Relaxed surfaces of RhVTiO6 (P42nm)

Miller indices refer to the conventional cell with roughly a = 4.6 Å, c = 8.8 Å. A slab's termination, or an adsorbate's site, needn't be the most stable one. Unless it was free, the lattice is the bulk crystal's, which may come from another functional.

A (110) slab (48 O, 8 Rh, 8 Ti and 8 V atoms), relaxed in r2SCAN+U with the first 30 atoms held:
72
Lattice="6.4741 0 0 0 8.7877 0 0 0 27.0845" pbc="T T F"
O 1.257 1.509 11.924
Ti 3.237 1.538 11.924
O 5.217 1.509 11.924
V 0 2.975 11.924
O 1.249 4.27 11.924
O 5.225 4.27 11.924
Rh 3.237 4.355 11.924
Ti 0 5.932 11.924
O 1.337 7.234 11.924
O 5.137 7.234 11.924
V 3.237 7.369 11.924
Rh 0 8.749 11.924
O 3.237 5.903 13.181
O 3.237 8.664 13.173
O 3.237 2.84 13.26
O 0 2.84 13.824
O 0 5.903 13.904
O 0 8.664 13.912
Ti 0 1.538 15.161
O 1.98 1.509 15.161
O 4.494 1.509 15.161
V 3.237 2.975 15.161
O 1.988 4.27 15.161
O 4.486 4.27 15.161
Rh 0 4.355 15.161
Ti 3.237 5.932 15.161
O 1.9 7.234 15.161
O 4.574 7.234 15.161
V 0 7.369 15.161
Rh 3.237 8.749 15.161
O 0 2.915 7.342
O 0 8.729 7.439
O 0 5.976 7.583
Ti 0 1.604 8.488
O 2.024 1.619 8.5
O 4.45 1.619 8.5
V 0 7.42 8.523
O 2.027 4.327 8.584
O 4.447 4.327 8.584
O 1.976 7.257 8.555
O 4.498 7.257 8.555
Rh 3.237 0.016 8.713
Rh 0 4.379 8.718
V 3.237 2.939 8.823
Ti 3.237 5.901 8.867
O 0 8.678 9.937
O 0 2.819 10.018
O 0 5.878 10.043
O 3.237 2.874 10.568
O 3.237 8.691 10.634
O 3.237 5.883 10.675
O 0 5.883 16.409
O 0 2.874 16.516
O 0 8.691 16.45
O 3.237 5.878 17.042
O 3.237 2.819 17.066
O 3.237 8.678 17.147
Ti 0 5.901 18.217
V 0 2.939 18.262
Rh 0 0.016 18.371
Rh 3.237 4.379 18.366
O 1.21 4.327 18.501
O 5.264 4.327 18.501
O 1.261 7.257 18.53
O 5.213 7.257 18.53
O 1.213 1.619 18.584
Ti 3.237 1.604 18.596
O 5.261 1.619 18.584
V 3.237 7.42 18.562
O 3.237 5.976 19.502
O 3.237 8.729 19.646
O 3.237 2.915 19.743

A (100) slab (36 O, 6 Rh, 6 Ti and 6 V atoms), relaxed in r2SCAN+U with the first 24 atoms held:
54
Lattice="4.5779 0 0 0 8.7877 0 0 0 28.035" pbc="T T F"
O 3.234 2.84 11.529
O 3.178 5.903 11.473
O 3.172 8.664 11.467
O 0.945 7.234 11.928
O 0.889 1.509 11.984
O 0.883 4.27 11.99
V 0 2.975 12.873
Ti 0 5.932 12.873
Rh 0 8.749 12.873
O 3.689 1.509 13.762
O 3.695 4.27 13.756
O 3.633 7.234 13.818
O 1.344 2.84 14.217
O 1.4 5.903 14.273
O 1.406 8.664 14.279
Ti 2.289 1.538 15.162
Rh 2.289 4.355 15.162
V 2.289 7.369 15.162
O 3.172 8.664 16.045
O 3.234 2.84 16.107
O 3.178 5.903 16.051
O 0.945 7.234 16.506
O 0.889 1.509 16.562
O 0.883 4.27 16.568
O 0.566 7.202 7.302
O 0.573 1.55 7.383
O 0.668 4.244 7.357
V 0.165 2.921 8.32
Ti 0.145 5.837 8.363
Rh 4.487 8.74 8.376
O 3.579 4.302 9.069
O 3.54 1.546 9.174
O 3.56 7.188 9.213
O 1.322 2.854 9.643
O 1.415 5.878 9.697
O 1.33 8.626 9.674
Ti 2.329 1.521 10.621
Rh 2.298 4.346 10.574
V 2.31 7.375 10.57
Ti 0.04 5.915 17.414
V 0.021 2.982 17.465
Rh 0.009 8.74 17.461
O 3.704 1.485 18.338
O 3.619 4.232 18.361
O 3.611 7.248 18.392
O 1.271 2.794 18.822
O 1.251 5.939 18.861
O 1.29 8.696 18.966
Ti 2.434 1.443 19.672
Rh 2.198 4.346 19.659
V 2.453 7.315 19.715
O 2.855 2.808 20.733
O 2.862 5.944 20.652
O 2.957 8.638 20.678

A (210) slab (72 O, 12 Rh, 12 Ti and 12 V atoms), relaxed in r2SCAN+U with the first 48 atoms held:
108
Lattice="8.7877 0 0 0 10.2364 0 0 0 27.6509" pbc="T T F"
O 7.234 2.826 11.445
O 1.509 2.902 11.47
O 4.27 2.91 11.472
O 2.84 7.588 11.623
O 5.903 7.563 11.699
O 8.664 7.56 11.706
V 2.975 4.095 11.867
Ti 5.932 4.095 11.867
Rh 8.749 4.095 11.867
O 5.903 0.626 12.036
O 8.664 0.629 12.029
O 2.84 0.601 12.112
O 1.509 5.287 12.265
O 4.27 5.279 12.262
O 7.234 5.363 12.29
Ti 1.538 7.165 12.891
Rh 4.355 7.165 12.891
V 7.369 7.165 12.891
O 1.509 9.044 13.517
O 7.234 8.968 13.492
O 4.27 9.051 13.52
O 2.84 3.494 13.67
O 5.903 3.468 13.746
O 8.664 3.466 13.753
V 2.975 0 13.915
Ti 5.932 0 13.915
Rh 8.749 0 13.915
O 5.903 6.768 14.083
O 8.664 6.771 14.076
O 2.84 6.743 14.159
O 1.509 1.192 14.312
O 4.27 1.185 14.31
O 7.234 1.268 14.337
Ti 1.538 3.071 14.938
Rh 4.355 3.071 14.938
V 7.369 3.071 14.938
O 7.234 4.874 15.539
O 1.509 4.95 15.564
O 4.27 4.957 15.567
O 2.84 9.635 15.717
O 5.903 9.61 15.793
O 8.664 9.608 15.801
V 2.975 6.142 15.962
Ti 5.932 6.142 15.962
Rh 8.749 6.142 15.962
O 5.903 2.673 16.131
O 8.664 2.676 16.123
O 2.84 2.648 16.206
O 7.202 1.048 7.187
O 4.264 1.135 7.166
O 1.568 1.022 7.263
O 8.709 5.548 7.614
O 2.918 5.597 7.592
Rh 8.755 2.115 7.816
O 5.944 5.521 7.762
V 2.9 1.903 7.868
Ti 5.867 1.994 7.911
O 1.593 3.304 7.981
O 7.225 3.354 8.099
O 4.329 3.304 8.15
Ti 1.556 5.118 8.612
V 7.394 5.181 8.622
Rh 4.358 5.109 8.85
O 1.591 7.139 9.266
O 7.243 7.081 9.293
O 4.292 7.116 9.375
O 2.844 1.43 9.582
O 8.661 1.457 9.622
O 5.893 1.378 9.667
Rh 8.781 8.227 9.873
O 8.688 4.755 9.98
V 2.888 8.139 9.958
Ti 5.881 8.142 9.986
O 2.805 4.71 10.084
O 5.846 4.725 10.096
O 4.308 9.398 10.07
O 1.59 9.453 10.124
O 7.228 9.467 10.153
Rh 4.352 1.015 10.845
Ti 1.509 1.09 10.922
V 7.373 1.051 10.859
O 1.52 7.283 16.342
O 4.272 7.334 16.338
O 7.245 7.388 16.378
Rh 4.359 9.203 16.964
Ti 1.528 9.09 17.087
V 7.361 9.121 17.139
O 7.228 0.806 17.749
O 2.805 5.504 17.74
O 1.594 0.85 17.757
O 4.302 0.867 17.766
Ti 5.854 2.026 17.815
O 5.961 5.482 17.779
O 8.694 5.52 17.837
V 2.904 2.067 17.863
Rh 8.784 2.029 18.025
O 5.944 8.829 18.086
O 2.851 8.757 18.205
O 8.706 8.806 18.151
O 4.303 3.188 18.546
O 1.598 3.101 18.67
O 7.198 3.125 18.683
Rh 4.359 5.12 18.932
V 7.3 4.883 19.092
Ti 1.482 4.972 19.071
O 5.975 5.045 20.135
O 8.655 4.966 20.152
O 2.808 5.156 20.203

A (111) slab (48 O, 8 Rh, 8 Ti and 8 V atoms), relaxed in r2SCAN+U with the first 27 atoms held:
72
Lattice="6.4741 0 0 3.237 9.365 0 0 0 27.3048" pbc="T T F"
O 3.237 3.736 11.521
V 6.474 0.554 11.688
O 6.474 6.58 11.789
O 1.249 1.769 12.136
O 5.225 1.769 12.136
Rh 3.237 1.849 12.165
O 3.237 6.324 12.483
Ti 6.474 3.329 12.711
O 6.474 9.331 12.896
O 5.137 4.551 13.161
O 7.811 4.551 13.161
V 3.237 4.677 13.207
O 3.237 9.136 13.425
Rh 6.474 5.972 13.684
O 3.237 2.867 13.88
O 5.217 7.424 14.219
O 7.731 7.424 14.219
Ti 3.237 7.452 14.229
O 6.474 2.617 14.559
V 6.474 8.8 14.726
O 3.237 5.461 14.827
O 1.988 0.65 15.174
O 4.486 0.65 15.174
Rh 6.474 0.73 15.203
O 6.474 5.205 15.52
Ti 3.237 2.21 15.748
O 3.237 8.212 15.934
O 6.474 2.151 7.425
O 1.937 0.605 7.993
O 4.537 0.605 7.993
Ti 6.474 0.29 8.267
O 6.474 4.88 8.393
V 3.237 1.422 8.738
O 3.237 7.98 8.843
O 2.027 3.018 9.028
O 4.447 3.018 9.028
Rh 6.474 3.002 9.068
O 6.474 7.431 9.493
Ti 3.237 4.318 9.782
V 6.474 5.756 9.829
O 6.474 1.164 9.874
O 4.535 5.702 9.963
O 8.413 5.702 9.963
O 3.237 0.855 10.392
Rh 3.237 7.131 10.596
O 6.474 3.968 10.841
Ti 6.474 8.316 11.212
O 4.487 8.572 11.211
O 8.461 8.572 11.211
V 6.474 3.622 16.133
O 1.887 3.386 16.264
O 4.587 3.386 16.264
O 6.474 7.96 16.56
Rh 3.237 4.774 16.86
O 6.474 1.672 16.99
O 4.448 6.266 17.477
O 8.5 6.266 17.477
Ti 6.474 6.364 17.535
O 3.237 1.391 17.577
V 3.237 7.622 17.598
O 6.474 4.388 17.838
O 4.446 8.827 18.394
O 8.502 8.827 18.394
Rh 6.474 8.899 18.374
Ti 6.474 0.968 18.624
O 3.237 3.843 18.722
V 3.237 2.129 19.134
O 6.474 7.054 19.14
Rh 6.474 3.495 19.519
O 1.325 2.079 19.593
O 5.149 2.079 19.593
O 3.237 0.627 20.091
